Relaxed structures from a DFT study of an O vacancy in amorphous In-Ga-Zn oxide (In:Ga:Zn = 1:3:6)

They can include metastable forms and reference structures, such as a clean host or a free molecule. Learned potentials proposed many of the starting structures, and made any amorphous part.

A periodic cell (Ga21In7O83Zn42), relaxed in r2SCAN:
153
Lattice="12.5287 0 0 0 12.5287 0 0 0 12.5287" pbc="T T T"
O 10.443 5.981 0.039
O 4.903 4.156 0.088
O 1.632 5.091 0.147
Zn 11.675 1.799 0.243
O 4.679 11.974 0.193
In 8.48 8.681 0.343
Zn 3.571 5.541 0.554
Ga 9.398 12.12 0.591
O 6.551 1.867 0.867
O 10.534 3.174 0.94
O 7.368 5.122 0.856
O 3.208 9.326 0.954
O 6.657 9.61 0.968
Zn 4.981 8.559 1.314
O 9.602 10.387 1.274
Ga 6.325 3.622 1.377
O 0.12 10.021 1.475
Zn 1.451 8.468 1.642
Zn 4.985 0.691 1.669
O 0.231 0.94 1.671
Zn 1.909 2.083 1.65
O 0.088 6.627 1.799
Zn 1.111 11.719 1.815
Ga 1.244 5.221 2.042
Zn 10.673 6.753 2.015
O 9.396 0.633 2.087
O 8.782 7.543 2.092
O 2.956 5.831 2.344
O 3.362 1.191 2.546
Ga 11.096 10.166 2.465
O 1.022 3.541 2.649
Zn 7.969 5.861 2.584
Zn 7.147 10.676 2.56
O 6.501 12.415 2.619
Ga 10 3.388 2.662
Ga 7.763 1.208 2.773
O 8.122 3.093 2.759
O 5.239 3.543 2.811
Zn 11.225 0.782 2.952
O 9.923 5.205 3.045
O 4.982 8.015 3.144
O 10.976 8.555 3.332
Ga 3.505 7.038 3.603
O 1.98 8.136 3.573
O 1.994 11.395 3.58
O 11.361 11.543 3.648
Zn 9.037 8.51 3.822
O 10.98 2.446 3.946
Ga 2.78 0.474 4.098
O 7.6 9.722 4.071
Ga 5.313 4.625 4.198
O 7.017 5.43 4.21
Zn 0.102 8.091 4.37
Zn 5.816 9.105 4.504
Zn 2.575 9.76 4.592
O 7.802 1.364 4.664
In 0.607 3.068 4.655
Zn 7.671 3.382 4.743
O 1.199 1.108 4.861
Zn 10.025 5.64 4.925
O 4.285 5.93 4.875
Zn 0.319 11.713 4.885
O 11.749 6.627 5.323
O 4.062 0.492 5.414
O 1.625 4.819 5.403
O 9.035 7.338 5.393
O 0.728 9.7 5.403
O 4.304 10.011 5.368
Zn 7.162 6.742 5.647
O 5.745 3.397 5.667
O 9.103 4.12 5.819
Zn 10.346 2.573 5.893
Ga 8.008 0.285 6.11
Ga 5.114 1.738 6.203
O 11.894 3.692 6.258
O 6.412 8.423 6.309
Ga 0.146 5.388 6.362
Zn 3.04 5.749 6.372
O 8.694 11.155 6.472
Zn 4.713 11.525 6.516
Zn 10.486 7.68 6.634
O 3.009 7.607 6.776
Zn 7.954 9.466 6.787
O 6.332 0.478 6.949
O 9.547 1.106 6.883
O 12.364 11.803 6.943
Zn 4.558 8.639 7.043
Ga 0.295 9.946 7.16
Zn 10.391 11.756 7.277
Zn 5.752 4.4 7.449
O 7.112 5.822 7.369
O 11.121 9.286 7.436
In 8.94 4.714 7.841
O 10.494 6.081 7.768
O 4.422 2.039 7.911
O 3.861 4.722 7.858
O 0.668 6.244 7.905
Zn 0.73 0.599 8.128
O 1.289 2.556 8.243
O 4.332 10.601 8.156
Zn 2.055 7.628 8.443
Ga 3.024 3.102 8.469
O 7.131 3.427 8.531
O 8.554 8.612 8.493
O 1.385 9.474 8.501
Zn 6.159 1.603 8.835
Zn 9.395 1.612 8.803
O 10.126 3.367 8.898
In 7.1 7.187 8.976
O 5.284 8.101 8.99
O 11.431 0.899 9.134
Ga 11.785 6.144 9.068
Zn 2.562 10.812 9.182
O 9.717 11.308 9.247
In 12.079 2.983 9.413
In 10.384 9.242 9.402
O 1.915 0.007 9.507
Ga 5.108 9.794 9.637
O 7.834 0.97 9.714
Zn 3.991 5.626 9.687
O 8.484 5.761 9.918
Zn 7.948 11.591 9.914
O 2.654 6.848 10.089
Ga 7.297 4.274 10.169
O 5.896 5.515 10.243
O 3.218 3.685 10.257
O 12.364 4.922 10.343
O 11.211 7.464 10.258
Ga 11.082 12.087 10.343
O 6.569 10.455 10.45
O 11.752 10.404 10.585
O 5.607 1.886 10.746
O 3.594 9.909 10.764
O 0.302 2.21 11.248
Zn 9.479 6.936 11.164
Zn 1.707 0.717 11.261
Zn 1.581 3.648 11.441
O 8.095 3.253 11.451
Zn 3.024 8.05 11.521
Ga 7.252 1.55 11.612
Ga 4.255 2.765 11.565
O 10.698 0.236 11.999
In 12.509 6.389 11.998
Zn 0.373 9.968 11.998
O 7.876 12.312 12.085
Zn 6.053 5.916 12.159
O 1.1 8.147 12.176
Zn 6.298 11.111 12.272
O 2.756 2.046 12.367
Ga 3.333 10.818 12.422
O 1.655 11.576 12.366
Zn 9.335 4.341 12.516
O 4.616 7.119 12.517

A periodic cell (Ga21In7O83Zn42), relaxed in HSE06:
153
Lattice="12.5287 0 0 0 12.5287 0 0 0 12.5287" pbc="T T T"
O 10.447 5.968 0.027
O 4.887 4.156 0.079
O 1.618 5.084 0.146
Zn 11.672 1.793 0.239
O 4.678 11.947 0.216
In 8.479 8.684 0.356
Zn 3.564 5.538 0.56
Ga 9.392 12.125 0.593
O 6.515 1.879 0.837
O 10.523 3.161 0.946
O 7.354 5.108 0.862
O 3.2 9.31 0.929
O 6.661 9.611 0.965
Zn 4.979 8.556 1.31
O 9.601 10.394 1.275
Ga 6.303 3.618 1.366
O 0.115 10.021 1.469
Zn 1.441 8.463 1.632
Zn 4.998 0.688 1.668
O 0.241 0.943 1.663
Zn 1.922 2.084 1.66
O 0.074 6.612 1.791
Zn 1.105 11.715 1.81
Ga 1.235 5.218 2.034
Zn 10.663 6.731 2.005
O 9.405 0.625 2.093
O 8.783 7.534 2.09
O 2.933 5.848 2.334
Ga 11.096 10.169 2.46
O 3.373 1.192 2.554
Zn 7.966 5.848 2.58
Zn 7.157 10.682 2.552
O 6.526 12.429 2.617
Ga 9.994 3.378 2.665
O 1.033 3.548 2.663
Ga 7.793 1.196 2.814
O 8.121 3.071 2.768
O 5.23 3.57 2.803
Zn 11.24 0.784 2.947
O 9.916 5.191 3.048
O 4.962 8.029 3.142
O 10.976 8.568 3.331
Ga 3.497 7.042 3.591
O 1.974 8.14 3.569
O 1.997 11.407 3.582
O 11.379 11.545 3.635
Zn 9.036 8.503 3.819
O 10.979 2.443 3.941
Ga 2.78 0.483 4.099
O 7.595 9.714 4.054
Ga 5.313 4.631 4.199
O 7.012 5.43 4.215
Zn 0.097 8.105 4.373
Zn 5.814 9.104 4.505
Zn 2.574 9.765 4.579
O 7.819 1.363 4.688
In 0.617 3.076 4.657
Zn 7.667 3.388 4.746
O 1.205 1.125 4.855
Zn 10.039 5.63 4.928
O 4.268 5.927 4.852
Zn 0.324 11.713 4.886
O 11.763 6.623 5.325
O 4.056 0.5 5.418
O 1.634 4.799 5.431
O 9.052 7.332 5.389
O 0.732 9.708 5.41
O 4.302 10.011 5.369
O 5.737 3.394 5.66
Zn 7.189 6.737 5.662
O 9.1 4.117 5.829
Zn 10.344 2.572 5.882
Ga 8.007 0.293 6.136
Ga 5.105 1.742 6.208
O 11.888 3.708 6.223
O 6.421 8.42 6.3
Ga 0.156 5.388 6.365
Zn 3.056 5.746 6.372
O 8.68 11.162 6.481
Zn 4.696 11.526 6.511
Zn 10.504 7.666 6.634
O 3.031 7.594 6.798
Zn 7.953 9.466 6.808
O 9.549 1.108 6.895
O 12.357 11.807 6.946
O 6.328 0.494 6.952
Zn 4.57 8.639 7.046
Ga 0.291 9.957 7.16
Zn 10.384 11.761 7.279
Zn 5.76 4.394 7.447
O 7.124 5.818 7.381
O 11.126 9.279 7.438
In 8.947 4.709 7.842
O 10.486 6.075 7.771
O 4.408 2.044 7.904
O 3.868 4.712 7.859
O 0.65 6.252 7.907
Zn 0.72 0.605 8.147
O 4.343 10.603 8.158
O 1.275 2.57 8.259
Zn 2.043 7.634 8.443
Ga 3.016 3.105 8.467
O 7.138 3.428 8.53
O 8.561 8.613 8.509
O 1.387 9.488 8.489
Zn 6.153 1.606 8.835
Zn 9.4 1.623 8.812
O 10.14 3.374 8.896
In 7.117 7.184 8.974
O 5.326 8.116 8.991
Ga 11.772 6.148 9.069
O 11.43 0.903 9.158
Zn 2.574 10.814 9.177
O 9.72 11.305 9.251
In 12.077 2.986 9.435
In 10.392 9.246 9.393
O 1.92 0.007 9.504
Ga 5.117 9.798 9.637
O 7.836 0.979 9.718
Zn 3.994 5.621 9.679
O 8.479 5.763 9.916
Zn 7.954 11.606 9.92
O 2.677 6.86 10.081
Ga 7.3 4.279 10.159
O 5.901 5.509 10.242
O 11.195 7.471 10.246
O 3.217 3.679 10.252
O 12.351 4.931 10.34
Ga 11.075 12.081 10.349
O 6.566 10.477 10.443
O 11.74 10.401 10.587
O 5.596 1.876 10.737
O 3.605 9.914 10.759
Zn 9.481 6.933 11.164
Zn 1.712 0.713 11.261
O 0.302 2.216 11.252
O 8.084 3.256 11.441
Zn 1.594 3.639 11.445
Zn 3.022 8.05 11.522
Ga 7.239 1.558 11.606
Ga 4.257 2.765 11.556
O 10.693 0.226 12.003
In 12.502 6.374 11.999
Zn 0.369 9.957 11.994
O 7.875 12.328 12.09
Zn 6.045 5.907 12.154
O 1.081 8.128 12.168
Zn 6.303 11.114 12.266
O 2.76 2.05 12.361
Ga 3.332 10.809 12.416
O 1.66 11.567 12.362
Zn 9.335 4.324 12.513
O 4.616 7.109 12.526

A periodic cell (Ga21In7O83Zn42), relaxed in r2SCAN:
153
Lattice="12.5287 0 0 0 12.5287 0 0 0 12.5287" pbc="T T T"
Zn 9.301 4.34 0.019
O 10.423 5.987 0.034
O 4.607 7.105 0.029
O 4.874 4.133 0.121
O 1.63 5.082 0.135
Zn 11.684 1.827 0.228
O 4.651 12.002 0.237
In 8.48 8.877 0.544
Zn 3.556 5.525 0.584
Ga 9.409 12.19 0.606
O 6.585 1.881 0.904
O 7.345 5.149 0.865
O 10.534 3.194 0.956
O 3.218 9.348 0.971
O 6.605 9.691 0.988
Zn 4.961 8.556 1.335
O 9.683 10.463 1.285
Ga 6.316 3.639 1.386
O 0.154 10.022 1.474
Zn 1.466 8.465 1.642
Zn 4.945 0.735 1.694
O 0.208 0.925 1.656
Zn 1.877 2.082 1.651
O 0.078 6.626 1.759
Zn 1.146 11.729 1.774
Ga 1.212 5.205 2.033
Zn 10.683 6.75 2.01
O 9.379 0.671 2.117
O 8.782 7.542 2.062
O 2.919 5.805 2.361
Ga 11.156 10.196 2.487
O 3.337 1.242 2.585
O 0.96 3.53 2.633
Zn 7.959 5.848 2.603
Zn 7.016 10.769 2.632
Ga 10.012 3.42 2.685
O 6.436 12.502 2.707
Ga 7.742 1.272 2.774
O 8.13 3.152 2.778
O 5.253 3.526 2.832
Zn 11.226 0.804 2.969
O 9.911 5.243 3.067
O 4.954 7.958 3.144
O 10.971 8.57 3.314
Ga 3.464 7.001 3.629
O 1.959 8.128 3.578
O 1.978 11.423 3.561
O 11.364 11.566 3.674
Zn 9.063 8.522 3.833
O 10.973 2.47 3.972
O 7.571 9.684 4.01
Ga 2.774 0.485 4.125
Ga 5.314 4.61 4.218
O 7.003 5.449 4.236
Zn 0.067 8.102 4.434
Zn 5.795 9.058 4.464
Zn 2.535 9.79 4.522
O 7.829 1.406 4.672
In 0.588 3.066 4.662
Zn 7.691 3.412 4.778
O 1.187 1.112 4.875
O 4.258 5.892 4.888
Zn 0.312 11.728 4.922
Zn 10.015 5.706 4.961
O 1.573 4.844 5.336
O 11.713 6.643 5.332
O 4.288 10.069 5.274
O 4.048 0.474 5.45
O 8.989 7.378 5.407
O 0.724 9.702 5.425
O 5.748 3.383 5.687
Zn 7.126 6.75 5.696
Zn 10.337 2.608 5.942
O 9.102 4.175 5.862
Ga 8.042 0.29 6.09
Ga 5.134 1.713 6.21
O 11.915 3.669 6.312
Ga 0.101 5.402 6.337
O 6.34 8.454 6.312
Zn 2.998 5.662 6.376
O 8.722 11.148 6.407
Zn 4.812 11.5 6.522
Zn 7.932 9.481 6.703
O 3.054 7.527 6.771
Zn 4.435 8.737 6.838
O 6.345 0.411 6.911
O 9.554 1.102 6.896
Zn 10.229 7.743 6.883
O 12.37 11.786 6.955
Ga 0.294 9.932 7.203
Zn 10.396 11.701 7.312
O 7.04 5.899 7.438
Zn 5.745 4.428 7.45
O 11.151 9.29 7.579
O 3.829 4.622 7.835
O 10.58 6.029 7.777
O 4.447 1.948 7.934
In 8.918 4.777 7.889
O 0.778 6.181 7.871
O 4.495 10.331 8.11
Zn 0.772 0.514 8.161
O 1.301 2.47 8.233
O 8.674 8.461 8.239
Zn 2.068 7.648 8.412
Ga 3.03 2.995 8.465
O 7.11 3.423 8.511
O 1.503 9.505 8.458
Zn 9.39 1.627 8.8
Zn 6.162 1.6 8.87
O 10.121 3.376 8.909
Ga 11.914 6.108 9.044
In 6.975 7.383 9.021
O 11.45 0.866 9.12
Zn 2.759 10.76 9.183
O 9.705 11.305 9.255
In 12.082 2.944 9.363
O 2.048 12.48 9.481
In 10.285 9.21 9.557
Ga 5.322 9.495 9.622
O 7.842 1.007 9.74
Zn 3.921 5.472 9.685
O 8.38 5.77 9.845
Zn 7.965 11.618 9.915
O 2.818 6.915 10.008
Ga 7.236 4.275 10.149
O 11.369 7.399 10.244
O 3.194 3.619 10.253
O 12.455 4.863 10.329
O 5.807 5.456 10.263
O 6.452 10.688 10.386
Ga 11.074 12.083 10.351
O 11.744 10.409 10.618
O 3.748 9.819 10.744
O 5.607 1.895 10.783
Zn 9.603 6.709 10.979
O 8.882 8.529 11.131
Zn 1.735 0.691 11.222
O 0.308 2.162 11.215
Zn 1.531 3.645 11.415
O 8.066 3.292 11.453
Zn 3.059 8.029 11.529
Ga 7.262 1.573 11.628
Ga 4.232 2.741 11.594
O 10.674 0.291 11.98
In 12.512 6.398 11.986
Zn 0.406 9.955 11.981
Zn 6.011 5.885 12.146
O 7.875 12.336 12.122
O 1.151 8.138 12.169
Zn 6.26 11.181 12.23
O 1.692 11.546 12.324
O 2.736 2.02 12.38
Ga 3.376 10.79 12.375

A periodic cell (Ga21In7O83Zn42), relaxed in HSE06:
153
Lattice="12.5287 0 0 0 12.5287 0 0 0 12.5287" pbc="T T T"
Zn 9.306 4.318 0.01
O 10.424 5.967 0.013
O 4.606 7.096 0.033
O 4.857 4.132 0.115
O 1.614 5.08 0.129
Zn 11.682 1.818 0.229
O 4.658 11.976 0.248
Zn 3.546 5.523 0.588
In 8.492 8.883 0.554
Ga 9.399 12.197 0.609
O 6.558 1.89 0.884
O 7.328 5.135 0.871
O 3.214 9.333 0.946
O 10.525 3.18 0.965
O 6.621 9.684 0.982
Zn 4.962 8.551 1.327
O 9.672 10.473 1.295
Ga 6.293 3.635 1.378
O 0.146 10.026 1.47
Zn 1.457 8.464 1.634
Zn 4.96 0.725 1.691
O 0.219 0.929 1.653
Zn 1.892 2.085 1.658
O 0.06 6.61 1.742
Zn 1.14 11.727 1.775
Ga 1.2 5.205 2.019
Zn 10.671 6.722 1.996
O 9.383 0.667 2.122
O 8.787 7.535 2.05
O 2.893 5.827 2.348
Ga 11.153 10.2 2.487
O 3.346 1.229 2.583
O 0.974 3.538 2.642
Zn 7.957 5.837 2.597
Zn 7.037 10.771 2.616
Ga 10.005 3.411 2.689
O 6.462 12.508 2.703
Ga 7.764 1.264 2.81
O 8.129 3.134 2.79
O 5.241 3.552 2.826
Zn 11.237 0.807 2.966
O 9.9 5.231 3.07
O 4.937 7.978 3.141
O 10.967 8.584 3.315
Ga 3.456 7.009 3.613
O 1.953 8.133 3.575
O 1.978 11.43 3.568
O 11.377 11.57 3.666
Zn 9.062 8.514 3.831
O 10.973 2.469 3.966
O 7.568 9.678 3.995
Ga 2.773 0.49 4.123
Ga 5.315 4.618 4.217
O 6.999 5.452 4.238
Zn 0.057 8.111 4.441
Zn 5.794 9.063 4.463
Zn 2.53 9.792 4.52
O 7.84 1.406 4.694
In 0.597 3.07 4.659
Zn 7.688 3.42 4.783
O 1.193 1.125 4.867
O 4.245 5.895 4.859
Zn 0.313 11.727 4.927
Zn 10.034 5.699 4.967
O 11.738 6.62 5.317
O 4.286 10.071 5.279
O 4.043 0.485 5.45
O 1.595 4.811 5.363
O 9.008 7.376 5.409
O 0.721 9.705 5.437
O 5.74 3.383 5.679
Zn 7.153 6.747 5.706
Zn 10.338 2.609 5.935
O 9.1 4.174 5.873
Ga 8.038 0.299 6.114
Ga 5.123 1.72 6.212
O 11.915 3.677 6.279
Ga 0.122 5.395 6.332
O 6.348 8.451 6.303
Zn 3.021 5.665 6.371
O 8.706 11.157 6.421
Zn 4.798 11.507 6.519
Zn 7.927 9.485 6.724
O 3.079 7.521 6.788
Zn 4.448 8.744 6.839
O 6.336 0.427 6.911
O 9.552 1.106 6.908
Zn 10.217 7.742 6.908
O 12.363 11.787 6.962
Ga 0.285 9.939 7.208
Zn 10.387 11.707 7.322
Zn 5.755 4.42 7.448
O 7.051 5.893 7.445
O 11.152 9.287 7.595
O 3.838 4.619 7.836
O 10.575 6.026 7.778
O 4.432 1.96 7.926
In 8.926 4.777 7.892
O 0.768 6.187 7.868
O 4.505 10.338 8.114
Zn 0.764 0.52 8.177
O 1.289 2.483 8.252
O 8.677 8.464 8.254
Zn 2.067 7.65 8.408
O 1.504 9.51 8.447
Ga 3.021 3.006 8.461
O 7.118 3.423 8.51
Zn 9.385 1.64 8.806
Zn 6.15 1.609 8.871
O 10.132 3.382 8.906
Ga 11.91 6.107 9.038
In 6.98 7.377 9.01
O 11.447 0.868 9.141
Zn 2.76 10.757 9.182
O 9.705 11.3 9.267
In 12.077 2.941 9.384
O 2.049 12.479 9.481
In 10.293 9.214 9.568
Ga 5.324 9.498 9.62
O 7.835 1.014 9.742
Zn 3.929 5.477 9.676
O 8.381 5.773 9.842
Zn 7.963 11.635 9.922
O 2.845 6.931 9.998
Ga 7.245 4.28 10.14
O 3.192 3.623 10.245
O 11.37 7.397 10.235
O 12.448 4.865 10.321
O 5.814 5.443 10.264
O 6.477 10.657 10.389
Ga 11.067 12.078 10.358
O 11.741 10.412 10.621
O 3.758 9.825 10.741
O 5.593 1.886 10.778
Zn 9.606 6.721 10.972
Zn 1.741 0.689 11.224
O 0.305 2.167 11.221
O 8.918 8.542 11.158
O 8.057 3.291 11.444
Zn 1.537 3.643 11.409
Zn 3.056 8.031 11.53
Ga 7.245 1.58 11.626
Ga 4.228 2.747 11.582
O 10.668 0.28 11.987
In 12.504 6.391 11.979
Zn 0.407 9.95 11.981
Zn 6 5.873 12.143
O 7.87 12.351 12.124
O 1.136 8.123 12.164
Zn 6.266 11.172 12.221
O 1.7 11.54 12.324
O 2.737 2.029 12.371
Ga 3.377 10.783 12.371
